Relaxed structures from a DFT study of the aqueous cleavage of the Si-O bond of Si(OSiH3)2(OH)-OSiH3 (a cluster model of SiO2) by H3PO4; 3 further explicit waters

They can include metastable forms and fragments. Learned potentials proposed many of the starting structures.

The reactants' complex (19 H, 11 O, 1 P and 4 Si atoms, singlet), relaxed in B3LYP-D4 in a continuum of water:
35
pbc="F F F"
O 1.223 1.211 -0.464
Si -0.392 1.42 -0.456
O -0.775 2.944 -0.84
Si -1.709 4.003 -1.694
O -1.135 0.396 -1.449
Si -1.351 -0.852 -2.499
O -0.887 1.142 1.081
Si -1.315 2.052 2.412
O 2.554 -3.078 1.395
P 2.237 -1.995 0.309
O 3.213 -2.018 -0.807
O 2.2 -0.649 1.136
O 0.783 -2.23 -0.248
O -1.07 -1.665 1.511
O 2.611 0.178 -2.43
O 0.702 -3.023 3.219
H 1.707 0.896 -1.293
H -2.484 3.268 -2.72
H -2.63 4.689 -0.759
H -0.818 4.993 -2.341
H -0.069 -1.189 -3.159
H -1.88 -2.025 -1.769
H -2.334 -0.417 -3.519
H -0.198 2.955 2.772
H -1.585 1.095 3.505
H -2.527 2.843 2.101
H 2.886 -0.647 -1.962
H 0.032 -2.069 0.406
H 1.857 0.133 0.61
H -1.968 -1.984 1.333
H -1.112 -0.688 1.441
H -0.02 -2.553 2.742
H 2.052 -0.125 -3.163
H 1.866 -3.12 2.147
H 0.335 -3.891 3.45

The products' complex (19 H, 11 O, 1 P and 4 Si atoms, singlet), relaxed in B3LYP-D4 in a continuum of water:
35
pbc="F F F"
O -2.329 0.44 0.295
Si -0.85 0.488 0.942
O 0.14 1.46 0.13
Si 1.578 2.254 -0.029
O -0.97 0.954 2.495
Si -2.046 1.646 3.558
O -1.989 -0.358 -2.236
Si -1.562 0.777 -3.373
O 2.085 -1.012 -0.081
P 1.09 -1.893 0.744
O 0.751 -3.197 0.125
O 1.733 -2.047 2.156
O -0.216 -1.031 0.948
O -0.533 -2.613 -2.243
O 1.654 -1.008 -2.613
O 1.666 0.132 3.549
H -2.356 0.134 -0.651
H 2.45 1.96 1.132
H 1.291 3.707 -0.078
H 2.23 1.835 -1.286
H -1.327 1.814 4.839
H -2.485 2.958 3.031
H -3.213 0.751 3.73
H -1.309 0.122 -4.68
H -0.352 1.527 -2.961
H -2.708 1.709 -3.474
H 1.94 -0.999 -1.098
H -1.482 -1.216 -2.207
H -0.836 -3.373 -2.763
H 0.786 0.518 3.373
H -0.171 -2.972 -1.397
H 1.752 -1.197 2.724
H 2.383 -1.402 -3.115
H 0.906 -1.649 -2.681
H 2.297 0.78 3.195

An intermediate (19 H, 11 O, 1 P and 4 Si atoms, singlet), relaxed in B3LYP-D4 in a continuum of water:
35
pbc="F F F"
O 0.689 0.289 1.409
Si -0.834 0.046 0.707
O -1.614 1.278 -0.131
Si -2.619 2.464 0.441
O -1.483 -1.483 0.654
Si -1.389 -2.749 -0.395
O -1.633 0.449 2.189
Si -2.67 -0.351 3.164
O 1.245 -0.448 -3.052
P 0.463 0.396 -2.108
O -0.895 0.89 -2.767
O 1.18 1.763 -1.757
O 0.105 -0.344 -0.814
O 2.928 -0.502 0.487
O 3.717 1.608 -0.883
O 2.677 -2.154 -1.442
H 2.009 -0.211 0.857
H -1.944 3.317 1.446
H -3.872 1.91 1.005
H -2.959 3.294 -0.741
H -1.843 -2.376 -1.756
H -0.016 -3.306 -0.467
H -2.294 -3.798 0.137
H -2.045 -1.555 3.773
H -3.061 0.572 4.261
H -3.905 -0.774 2.455
H 0.655 0.506 2.353
H -1.502 1.18 -2.047
H 2.125 1.7 -1.448
H 2.79 -1.212 -0.256
H 3.311 0.303 0.024
H 4.379 1.432 -1.573
H 4.041 2.385 -0.398
H 2.17 -1.624 -2.11
H 2.093 -2.896 -1.215

An intermediate (19 H, 11 O, 1 P and 4 Si atoms, singlet), relaxed in B3LYP-D4 in a continuum of water:
35
pbc="F F F"
O 0.061 0.052 1.418
Si 0.478 0.116 -0.171
O 0.902 1.511 -0.928
Si 2.309 2.312 -1.271
O 0.139 -1.205 -1.104
Si -0.655 -1.468 -2.538
O -1.363 0.763 -0.58
Si -1.714 2.315 -1.153
O 3.158 -2.437 1.119
P 3.062 -0.87 1.272
O 2.286 -0.575 2.627
O 4.42 -0.285 1.28
O 2.131 -0.358 0.14
O -3.215 -0.643 0.462
O 0.912 -3.51 0.33
O -2.281 0.725 2.628
H -0.813 0.34 1.777
H 3.041 2.637 -0.026
H 1.914 3.562 -1.959
H 3.166 1.5 -2.165
H -0.05 -2.677 -3.14
H -0.472 -0.304 -3.434
H -2.097 -1.7 -2.298
H -3.194 2.381 -1.135
H -1.158 3.341 -0.249
H -1.222 2.476 -2.534
H 2.289 -2.896 0.872
H 1.336 -0.33 2.432
H -4.113 -0.438 0.156
H -2.145 0.194 -0.23
H -3.132 -0.234 1.354
H -2.294 0.446 3.558
H 0.268 -3.65 1.043
H 0.556 -2.762 -0.195
H -2.508 1.669 2.642

An intermediate (19 H, 11 O, 1 P and 4 Si atoms, singlet), relaxed in B3LYP-D4 in a continuum of water:
35
pbc="F F F"
O -0.617 0.642 2.868
Si -0.437 0.261 0.953
O -1.954 0.852 0.763
Si -3.01 1.031 -0.496
O -0.221 -1.29 1.431
Si 0.07 -2.756 0.728
O 0.811 1.344 0.962
Si 2.029 1.794 1.995
O 0.063 0.068 -3.267
P 0.647 0.373 -1.936
O 0.823 1.941 -1.757
O 2.095 -0.195 -1.726
O -0.245 -0.119 -0.768
O 0.102 -2.59 -3.943
O -1.67 2.971 3.376
O 2.471 -2.587 -2.614
H -1.047 1.531 3.091
H -3.351 -0.285 -1.085
H -2.441 1.914 -1.54
H -4.231 1.654 0.064
H -0.029 -3.768 1.805
H -0.932 -3.052 -0.322
H 1.43 -2.789 0.145
H 3.086 2.396 1.151
H 2.558 0.608 2.705
H 1.54 2.796 2.969
H -0.018 -1.632 -3.735
H 0.931 2.176 -0.811
H -0.616 -3.041 -3.473
H -1.079 -0.044 3.377
H 2.467 -3.226 -1.883
H 1.615 -2.734 -3.097
H -2.134 3.293 2.586
H -0.963 3.619 3.529
H 2.255 -1.155 -2.047

An intermediate (19 H, 11 O, 1 P and 4 Si atoms, singlet), relaxed in B3LYP-D4 in a continuum of water:
35
pbc="F F F"
O -0.202 -1.459 -1.266
Si -0.207 0.187 -0.432
O -1.598 -0.212 0.315
Si -2.611 0.288 1.517
O -0.192 0.957 -1.871
Si -0.484 0.702 -3.48
O -0.203 1.899 0.37
Si -0.56 3.354 -0.422
O 0.792 -1.915 2.049
P 1.973 -1.018 1.396
O 2.536 -0.105 2.444
O 2.876 -1.968 0.678
O 1.226 -0.104 0.328
O 0.964 2.053 2.562
O -0.926 -3.355 0.361
O 2.146 -2.31 -1.891
H -0.554 -2.224 -0.698
H -3.222 1.592 1.168
H -1.86 0.414 2.789
H -3.665 -0.74 1.653
H -1.821 0.094 -3.665
H -0.435 2.029 -4.132
H 0.558 -0.182 -4.051
H -1.854 3.207 -1.113
H -0.655 4.353 0.665
H 0.521 3.721 -1.358
H 0.282 -1.453 2.736
H 0.278 1.963 1.323
H 0.338 1.932 3.294
H 0.711 -1.774 -1.606
H 1.587 1.27 2.604
H 2.65 -1.709 -2.462
H -0.595 -4.228 0.096
H -0.325 -3.056 1.077
H 2.533 -2.204 -0.98
